Relaxed surfaces of K4ThO4 (P-1)

Miller indices refer to the conventional cell with roughly a = 6.8 Å, b = 6.8 Å, c = 10.2 Å, alpha = 70.9°, beta = 82.5°, gamma = 68.8°. A slab's termination, or an adsorbate's site, needn't be the most stable one. Unless it was free, the lattice is the bulk crystal's, which may come from another functional.

A (101) slab (16 K, 16 O and 4 Th atoms), relaxed in r2SCAN:
36
Lattice="6.7637 0 0 0.5568 11.2467 0 0 0 25.4413" pbc="T T F"
K 3.9 3.668 7.769
K 2.342 10.423 8.182
O 2.635 1.565 8.394
K 6.799 5.63 8.969
K 4.82 0.392 9.096
O 6.023 3.164 9.175
O 2.584 5.418 9.231
O 4.14 9.157 9.472
Th 1.145 2.237 9.856
Th 3.513 7.176 10.229
O 0.423 0.185 10.274
O 5.387 6.451 11.052
K 6.611 9.009 11.167
K 4.374 3.811 11.256
O 1.915 2.744 11.818
K 3.099 10.446 11.777
O 2.286 7.684 11.944
K 0.715 5.225 12.395
K 6.634 0.987 13.047
O 5.62 9.774 13.497
O 5.435 3.468 13.623
K 4.807 7.012 13.665
K 2.975 2.4 14.185
K 1.295 8.449 14.275
O 2.519 11.007 14.389
O 6.926 6.027 15.167
Th 4.393 10.282 15.212
Th 6.204 3.974 15.585
O 3.767 8.301 15.97
O 4.765 0.793 16.211
O 1.326 3.047 16.266
K 2.529 5.82 16.345
K 0.55 0.581 16.472
O 4.714 4.646 17.047
K 5.564 7.035 17.259
K 3.45 2.543 17.673

A (11-1) slab (24 K, 24 O and 6 Th atoms), relaxed in r2SCAN:
54
Lattice="7.5293 0 0 -2.4057 12.8357 0 0 0 29.5057" pbc="T T F"
K 3.083 5.111 8.3
O 1.551 7.06 8.329
K -0.279 5.485 9.342
Th 1.444 8.706 9.673
O 0.664 10.757 9.838
O 1.572 3.655 10.145
K 2.055 0.206 10.23
K 5.552 9.822 10.187
O 4.898 4.478 10.297
O -0.171 7.865 10.928
K 2.714 11.984 11.016
K 6.835 2.619 11.099
O 3.177 8.687 11.069
Th 3.321 3.511 11.436
O 4.074 1.45 11.702
O 5.279 11.935 11.747
K 5.054 6.808 11.819
K 1.583 6.691 12.521
K -0.217 9.797 12.934
O 3.398 4.846 13.212
K 3.56 9.578 13.493
O 0.188 2.164 13.602
Th -2.184 12.832 13.746
K 3.913 0.811 14.25
K 5.727 3.774 14.483
O 5.582 8.293 14.608
O 1.48 8.286 14.689
O 3.595 12.019 14.817
O -0.507 12.011 14.898
K 1.754 3.695 15.023
K 3.568 6.658 15.256
Th -0.27 7.472 15.76
O -0.237 5.305 15.904
K 1.515 10.726 16.012
O 4.083 2.623 16.293
K 5.292 10.507 16.572
K 5.898 0.778 16.985
K 2.427 0.661 17.686
O 3.407 6.019 17.803
O -0.204 8.369 17.759
Th 4.16 3.958 18.069
K 0.645 4.849 18.407
O 1.898 11.617 18.437
K 2.361 8.32 18.49
O -2.283 12.44 18.578
O 2.583 2.99 19.209
K 5.426 7.263 19.276
K -0.477 10.482 19.319
O 5.909 3.814 19.361
O 4.411 9.547 19.668
Th 3.631 11.598 19.833
K 0.23 1.983 20.163
O 5.929 0.409 21.177
K 4.398 2.357 21.205
